Relaxed structures from a DFT study of the aqueous equilibrium [Pt(H2O)4]²⁺ ⇌ [Pt(OH)(H2O)3]⁺ + H⁺

They can include metastable forms and fragments. Learned potentials proposed many of the starting structures.

A dissolved species (8 H, 4 O and 1 Pt atoms, charge +2, singlet), relaxed in B3LYP-D4 in a continuum of water:
13
pbc="F F F"
Pt 0.075 0.07 0.083
O 1.32 -1.523 0.365
O -1.134 1.696 -0.157
O -1.045 -0.532 1.677
O 1.232 0.704 -1.472
H 1.03 -2.32 -0.118
H -0.573 -1.159 2.258
H 1.027 0.232 -2.302
H -1.584 1.962 0.668
H 2.235 -1.346 0.077
H -1.839 1.546 -0.816
H -1.867 -0.984 1.403
H 1.122 1.654 -1.667

A dissolved species (8 H, 4 O and 1 Pt atoms, charge +2, singlet), relaxed in B3LYP-D4 in a continuum of water:
13
pbc="F F F"
Pt 0.023 -0.032 0.005
O 0.631 -0.008 -1.943
O -1.313 -1.532 -0.345
O 1.335 1.491 0.352
O -0.532 -0.104 1.966
H 0.982 2.166 0.962
H 0.338 0.795 -2.415
H -1.384 0.346 2.124
H -1.773 -1.447 -1.202
H 2.17 1.177 0.749
H 0.113 0.32 2.564
H -0.887 -2.41 -0.353
H 0.298 -0.764 -2.463

A dissolved species (8 H, 4 O and 1 Pt atoms, charge +2, singlet), relaxed in B3LYP-D4 in a continuum of water:
13
pbc="F F F"
Pt 0.006 -0.019 0.003
O 0.617 0.013 -1.944
O -1.336 -1.512 -0.356
O 1.311 1.508 0.357
O -0.556 -0.095 1.962
H 1.049 2.074 1.109
H 0.297 0.803 -2.42
H -1.376 0.408 2.129
H -1.71 -1.486 -1.257
H 2.209 1.185 0.562
H 0.115 0.275 2.568
H -0.937 -2.397 -0.254
H 0.31 -0.756 -2.462

A dissolved species (8 H, 4 O and 1 Pt atoms, charge +2, singlet), relaxed in B3LYP-D4 in a continuum of water:
13
pbc="F F F"
Pt 0.039 -0.041 0.006
O 0.64 -0.007 -1.944
O -1.301 -1.538 -0.347
O 1.37 1.463 0.359
O -0.513 -0.122 1.967
H 0.955 2.247 0.765
H 0.332 0.791 -2.414
H -1.379 0.301 2.123
H -1.791 -1.43 -1.184
H 2.086 1.19 0.965
H 0.117 0.325 2.563
H -0.87 -2.413 -0.396
H 0.315 -0.768 -2.464

A dissolved species with 12 outer waters (32 H, 16 O and 1 Pt atoms, charge +2, singlet), relaxed in B3LYP-D4 in a continuum of water:
49
pbc="F F F"
Pt 0.57 0.597 0.208
O 1.343 0.669 -1.682
O -1.076 -0.45 -0.407
O 2.165 1.734 0.767
O -0.268 0.587 2.065
H 1.841 2.678 0.801
H 1.32 1.641 -1.953
H -0.577 1.511 2.265
H -0.99 -0.662 -1.389
H 2.568 1.499 1.664
H 0.321 0.236 2.799
H -1.143 -1.33 0.084
H 0.749 0.163 -2.309
O -1.137 -2.744 0.858
H -1.141 -3.477 0.191
H -1.927 -2.879 1.405
O -1.276 3.048 1.884
H -1.786 3.54 2.544
H -1.934 2.684 1.235
O 1.292 -0.62 3.796
H 0.977 -0.775 4.699
H 1.29 -1.504 3.333
O -2.035 0.128 -4.95
H -2.956 0.27 -4.679
H -1.738 0.996 -5.267
O -2.844 1.796 0.033
H -2.364 0.956 -0.113
H -3.727 1.533 0.335
O 1.235 -2.834 2.297
H 1.278 -3.69 2.749
H 0.378 -2.84 1.809
O -0.468 -0.809 -2.917
H -0.232 -1.755 -3.11
H -1.039 -0.48 -3.654
O -1.013 -4.678 -1.068
H -0.502 -5.449 -0.772
H -1.881 -5.038 -1.316
O 0.909 4.059 0.566
H 0.078 3.829 1.053
H 1.201 4.918 0.907
O 0.149 -3.414 -3.28
H -0.221 -3.895 -2.504
H 1.103 -3.58 -3.248
O 1.17 3.26 -2.123
H 1.965 3.681 -2.484
H 1.072 3.625 -1.214
O 3.286 1.048 3.019
H 3.384 1.785 3.641
H 2.63 0.436 3.434

A dissolved species with 12 outer waters (32 H, 16 O and 1 Pt atoms, charge +2, singlet), relaxed in B3LYP-D4 in a continuum of water:
49
pbc="F F F"
Pt -0.559 -0.022 -0.952
O 0.069 -0.169 -2.893
O -2.102 -1.302 -1.333
O 0.936 1.326 -0.604
O -1.158 0.046 0.995
H 0.645 2.088 -0.011
H 0.455 0.697 -3.221
H -1.673 0.899 1.172
H -2.239 -1.396 -2.314
H 1.725 0.893 -0.151
H -0.344 0.061 1.609
H -1.942 -2.227 -0.95
H -0.677 -0.452 -3.49
O 2.921 0.194 0.691
H 3.577 0.856 1.033
H 3.431 -0.496 0.239
O 0.198 3.301 0.967
H 0.66 3.142 1.837
H 0.448 4.192 0.678
O -2.096 -1.216 -4.011
H -2.768 -0.681 -4.46
H -1.988 -2.045 -4.548
O 1.326 2.579 3.292
H 2.287 2.711 3.308
H 1.206 1.608 3.153
O 1.303 2.121 -3.315
H 1.345 2.174 -2.338
H 0.769 2.883 -3.589
O 0.311 -2.374 3.771
H 0.104 -2.311 4.715
H -0.562 -2.447 3.318
O 4.624 2.069 1.654
H 4.322 2.968 1.448
H 4.702 2.052 2.621
O 0.917 -0.025 2.545
H 0.809 -0.865 3.06
H 1.692 -0.138 1.947
O -1.981 -2.356 2.206
H -1.876 -1.467 1.799
H -2.857 -2.354 2.623
O -1.784 -3.478 -5.456
H -2.003 -4.276 -4.949
H -0.866 -3.614 -5.74
O -2.316 2.345 1.436
H -2.958 2.584 0.75
H -1.504 2.868 1.233
O -1.788 -3.63 -0.205
H -1.846 -3.315 0.731
H -0.896 -3.998 -0.3

A dissolved species with 12 outer waters (32 H, 16 O and 1 Pt atoms, charge +2, singlet), relaxed in B3LYP-D4 in a continuum of water:
49
pbc="F F F"
Pt 1.064 -0.463 -0.275
O 1.892 0.026 -2.07
O 1.299 -2.426 -0.786
O 0.861 1.516 0.188
O 0.285 -1.009 1.542
H 0.026 1.68 0.731
H 1.683 0.974 -2.319
H -0.718 -0.96 1.497
H 1.272 -3.012 0.026
H 1.632 1.799 0.795
H 0.545 -0.372 2.275
H 0.546 -2.717 -1.39
H 1.559 -0.561 -2.826
O 1.066 -1.534 -4.001
H 0.605 -1.052 -4.706
H 0.381 -2.107 -3.578
O -2.318 -0.656 1.291
H -2.973 -1.213 1.739
H -2.455 -0.774 0.32
O 1.212 -3.675 1.547
H 0.554 -4.381 1.649
H 0.786 -2.869 1.901
O 0.734 0.846 3.382
H -0.035 1.363 3.041
H 0.536 0.635 4.308
O -0.651 -2.973 -2.45
H -1.031 -3.879 -2.564
H -1.375 -2.372 -2.17
O -1.562 -5.518 -2.802
H -2.218 -5.613 -3.511
H -1.991 -5.901 -2.02
O -1.216 1.86 1.761
H -1.807 1.086 1.641
H -1.773 2.674 1.705
O -2.115 -0.83 -1.43
H -2.625 -0.235 -2.003
H -1.234 -0.413 -1.349
O 2.715 2.113 1.881
H 2.202 1.747 2.633
H 2.779 3.085 2.046
O 1.299 2.598 -2.351
H 0.516 2.8 -2.887
H 0.973 2.537 -1.428
O -2.658 4.182 1.652
H -2.677 4.579 0.767
H -3.593 4.081 1.893
O 2.948 4.833 2.276
H 2.339 5.171 2.952
H 2.719 5.33 1.475
